Relaxed structures: R-3 La4Ti3O12(0001) on P42/mnm MgF2(101)

2 cells of La4Ti3O12(0001) on 2 of MgF2(101), with [1-210] along [10-1]; the film is strained by −1.0% and −4.6% in the plane and +2.5% along its normal. The learned potential PET-MAD placed the film on the substrate, for up to three pairs of terminations. DFT then relaxed up to 6 Å on each side of the interface, with the rest of the substrate held and the rest of the film rigid, and the same atoms of each slab alone.

The interface (64 F, 24 La, 32 Mg, 72 O and 18 Ti atoms), relaxed in r2SCAN+rVV10:
210
Lattice="0 5.495 0 -9.1727 0 0 0 0 60.48" pbc="T T F"
F -8.264 2.258 7.197
F -3.678 2.258 7.197
F -7.792 5.004 7.195
F -3.205 5.004 7.195
Mg -9.043 0.723 7.984
Mg -4.457 0.723 7.984
Mg -7.01 3.471 7.983
Mg -2.424 3.471 7.983
F -5.986 1.837 8.65
F -1.399 1.837 8.65
F -5.483 4.585 8.652
F -0.896 4.585 8.652
F -8.271 0.598 9.774
F -3.684 0.598 9.774
F -7.782 3.345 9.774
F -3.196 3.345 9.774
Mg -6.859 1.75 10.484
Mg -2.273 1.75 10.484
Mg -4.607 4.497 10.484
Mg -0.021 4.497 10.484
F -5.982 0.156 11.249
F -1.395 0.156 11.249
F -5.484 2.903 11.249
F -0.897 2.903 11.249
F -7.784 1.682 12.259
F -3.198 1.682 12.259
F -8.268 4.429 12.259
F -3.682 4.429 12.259
Mg -6.88 0.093 13.024
Mg -2.293 0.093 13.024
Mg -4.586 2.84 13.024
Mg 0 2.84 13.024
F -5.491 1.252 13.789
F -0.905 1.252 13.789
F -5.975 3.999 13.789
F -1.388 3.999 13.789
F -7.784 0.015 14.786
F -3.198 0.015 14.786
F -8.268 2.762 14.786
F -3.682 2.762 14.786
Mg -4.586 1.173 15.55
Mg 0 1.173 15.55
Mg -6.88 3.921 15.55
Mg -2.293 3.921 15.55
F -5.975 2.332 16.315
F -1.388 2.332 16.315
F -5.491 5.08 16.315
F -0.905 5.08 16.315
F -8.268 1.095 17.312
F -3.682 1.095 17.312
F -7.784 3.842 17.312
F -3.198 3.842 17.312
Mg -6.88 2.254 18.076
Mg -2.293 2.254 18.076
Mg -4.586 5.001 18.076
Mg 0 5.001 18.076
F -5.975 0.665 18.841
F -1.388 0.665 18.841
F -5.491 3.413 18.841
F -0.905 3.413 18.841
F -7.784 2.175 19.838
F -3.198 2.175 19.838
F -8.268 4.923 19.838
F -3.682 4.923 19.838
Mg -6.88 0.587 20.603
Mg -2.293 0.587 20.603
Mg -4.586 3.334 20.603
Mg 0 3.334 20.603
F -5.458 1.713 21.368
F -0.911 1.749 21.357
F -5.972 4.499 21.356
F -1.422 4.468 21.387
F -7.78 0.543 22.372
F -3.185 0.504 22.401
F -3.698 3.238 22.409
F -8.284 3.291 22.381
Mg -0.036 1.692 23.103
Mg -6.841 4.47 23.114
Mg -4.558 1.613 23.2
Mg -2.367 4.398 23.211
F -5.985 2.815 23.748
F -0.92 0.065 23.821
F -1.431 2.808 23.946
F -5.476 0.069 23.98
F -8.307 1.572 24.868
F -7.792 4.302 24.881
F -3.717 1.607 25.07
F -3.2 4.34 25.114
Mg -6.838 2.686 25.427
Mg -0.03 5.42 25.525
Mg -2.227 2.668 25.78
Mg -4.581 0.017 26.101
F -1.275 1.092 26.388
F -6.145 1.205 26.376
F -5.578 3.802 26.36
F -0.95 3.984 26.425
O -3.914 0.668 27.977
La -5.774 2.424 28.539
La -1.401 5.295 28.628
O -7.886 1.342 28.76
O -8.602 4.104 28.767
O -3.543 3.648 28.892
O -6.013 4.71 28.925
O -1.433 2.09 28.952
Ti -4.378 5.159 29.504
Ti -8.967 2.538 29.608
O -5.206 1.258 30.591
O -2.767 0.063 30.741
La -7.407 5.274 30.728
O -0.266 1.004 31.046
La -2.838 2.508 30.951
O -7.423 2.831 30.963
O -0.754 3.744 31.016
O -4.915 3.957 31.211
Ti -5.899 2.549 32.04
Ti -1.294 5.245 32.059
O -6.845 1.056 32.979
O -4.361 2.13 33.126
O -2.376 3.977 33.104
O -1.879 1.224 33.175
O -8.995 4.918 33.212
La -8.937 2.494 33.263
O -6.471 3.8 33.335
La -4.424 5.237 33.326
Ti -2.876 2.483 34.477
Ti -7.462 5.231 34.477
O -5.877 0.09 35.333
O -8.52 0.996 35.327
O -1.29 2.837 35.333
O -3.934 3.744 35.327
O -3.41 0.941 35.351
O -7.997 3.689 35.351
La -5.931 2.476 35.653
La -1.345 5.223 35.653
La -8.998 2.506 37.373
La -4.412 5.254 37.373
O -1.824 1.239 37.698
O -6.932 1.293 37.675
O -4.465 2.145 37.694
O -6.411 3.986 37.698
O -2.345 4.041 37.675
O -9.051 4.893 37.694
Ti -2.88 2.499 38.551
Ti -7.466 5.246 38.551
La -5.941 2.483 39.74
La -1.354 5.23 39.74
O -8.472 1.012 39.829
O -3.885 3.759 39.829
O -5.957 0.05 39.884
O -3.41 1.012 39.894
O -1.371 2.797 39.884
O -7.997 3.76 39.894
Ti -8.992 2.491 40.971
Ti -4.405 5.239 40.971
O -4.925 1.223 42.116
O -0.811 1.224 42.05
O -7.435 2.183 42.052
O -5.397 3.971 42.05
O -0.339 3.971 42.116
O -2.849 4.93 42.052
La -2.872 2.501 42.201
La -7.458 5.248 42.201
Ti -5.933 2.483 43.391
Ti -1.347 5.231 43.391
O -8.934 0.09 44.247
O -2.405 0.996 44.242
O -4.348 2.837 44.247
O -6.991 3.744 44.242
O -6.468 0.941 44.266
O -1.881 3.689 44.266
La -8.989 2.476 44.567
La -4.403 5.223 44.567
La -2.883 2.506 46.287
La -7.469 5.254 46.287
O -4.882 1.239 46.613
O -0.817 1.293 46.589
O -7.522 2.145 46.608
O -5.403 4.041 46.589
O -0.296 3.986 46.613
O -2.936 4.893 46.608
Ti -5.938 2.499 47.465
Ti -1.351 5.246 47.465
O -2.407 1.101 48.614
O -6.994 3.849 48.614
La -8.998 2.483 48.655
La -4.412 5.23 48.655
O -9.062 0.097 48.839
O -4.476 2.844 48.839
O -6.507 1.086 48.872
O -1.921 3.834 48.872
Ti -2.888 2.455 49.853
Ti -7.475 5.203 49.853
O -3.886 1.131 50.862
O -1.323 2.077 50.924
O -8.472 3.878 50.862
O -5.909 4.824 50.924
O -7.95 1.067 51.177
La -5.946 2.448 51.169
O -3.363 3.814 51.177
La -1.36 5.196 51.169
Ti -9.02 2.442 52.331
Ti -4.434 5.189 52.331
O -2.881 0.192 53.118
O -5.553 0.942 53.073
O -7.467 2.939 53.118
O -0.966 3.689 53.073
O -0.31 0.962 53.276
La -2.931 2.48 53.267
O -4.896 3.709 53.276
La -7.517 5.227 53.267

The strained slab of R-3 La4Ti3O12(0001) alone (24 La, 72 O and 18 Ti atoms), relaxed in r2SCAN+rVV10:
114
Lattice="0 5.495 0 -9.1727 0 0 0 0 38.4" pbc="T T F"
O -3.844 0.992 6.799
La -5.707 2.438 6.861
O -8.622 4.123 7.092
La -1.448 5.25 7.075
O -7.737 1.408 7.159
O -1.332 2.033 7.16
O -5.968 4.689 7.166
O -3.419 3.808 7.287
Ti -8.947 2.545 7.935
Ti -4.412 5.207 7.951
O -5.363 1.243 8.996
La -7.429 5.283 9.062
La -2.867 2.485 9.244
O -0.865 3.777 9.244
O -2.859 0.089 9.264
O -0.321 0.995 9.34
O -7.524 2.88 9.416
O -4.975 3.933 9.536
Ti -5.943 2.534 10.415
Ti -1.319 5.233 10.429
O -6.864 1.061 11.361
O -4.346 2.115 11.444
O -2.349 3.938 11.463
O -8.954 4.888 11.492
O -1.846 1.183 11.579
La -8.957 2.479 11.623
O -6.439 3.792 11.734
La -4.427 5.222 11.667
Ti -2.892 2.47 12.831
Ti -7.478 5.217 12.831
O -5.892 0.076 13.687
O -3.426 0.928 13.706
O -8.536 0.983 13.682
O -1.306 2.824 13.687
O -8.012 3.675 13.706
O -3.949 3.73 13.682
La -5.947 2.462 14.008
La -1.361 5.21 14.008
La -9.014 2.493 15.728
La -4.427 5.24 15.728
O -6.947 1.28 16.03
O -4.481 2.131 16.048
O -2.361 4.027 16.03
O -9.067 4.879 16.048
O -1.84 1.225 16.053
O -6.426 3.973 16.053
Ti -2.896 2.485 16.906
Ti -7.482 5.233 16.906
La -5.956 2.469 18.095
La -1.37 5.217 18.095
O -5.973 0.036 18.239
O -8.488 0.998 18.183
O -3.426 0.999 18.248
O -1.387 2.784 18.239
O -8.012 3.746 18.248
O -3.901 3.745 18.183
Ti -9.008 2.478 19.326
Ti -4.421 5.225 19.326
O -0.827 1.21 20.405
O -7.451 2.169 20.407
O -5.413 3.958 20.405
O -2.865 4.916 20.407
O -4.941 1.209 20.471
O -0.354 3.957 20.471
La -2.888 2.487 20.556
La -7.474 5.235 20.556
Ti -5.949 2.47 21.746
Ti -1.363 5.217 21.746
O -8.95 0.076 22.602
O -6.484 0.928 22.62
O -2.42 0.983 22.596
O -4.364 2.824 22.602
O -7.007 3.73 22.596
O -1.897 3.675 22.62
La -9.005 2.462 22.922
La -4.418 5.21 22.922
La -2.899 2.493 24.642
La -7.485 5.24 24.642
O -0.832 1.28 24.944
O -5.419 4.027 24.944
O -4.898 1.225 24.967
O -7.538 2.131 24.963
O -0.311 3.973 24.967
O -2.952 4.879 24.963
Ti -5.953 2.485 25.82
Ti -1.367 5.233 25.82
O -2.423 1.088 26.969
La -9.014 2.469 27.009
O -7.009 3.835 26.969
La -4.428 5.217 27.009
O -9.078 0.083 27.194
O -6.523 1.073 27.227
O -4.492 2.83 27.194
O -1.937 3.82 27.227
Ti -2.904 2.442 28.208
Ti -7.49 5.189 28.208
O -3.902 1.117 29.217
O -8.488 3.865 29.217
O -1.338 2.063 29.278
O -5.925 4.811 29.278
O -7.965 1.053 29.532
La -5.962 2.434 29.524
O -3.379 3.8 29.532
La -1.375 5.182 29.524
Ti -9.036 2.428 30.686
Ti -4.45 5.176 30.686
O -5.568 0.928 31.427
O -0.982 3.676 31.427
O -2.896 0.178 31.473
O -7.483 2.925 31.473
O -0.326 0.948 31.63
La -2.946 2.466 31.622
O -4.912 3.696 31.63
La -7.533 5.214 31.622
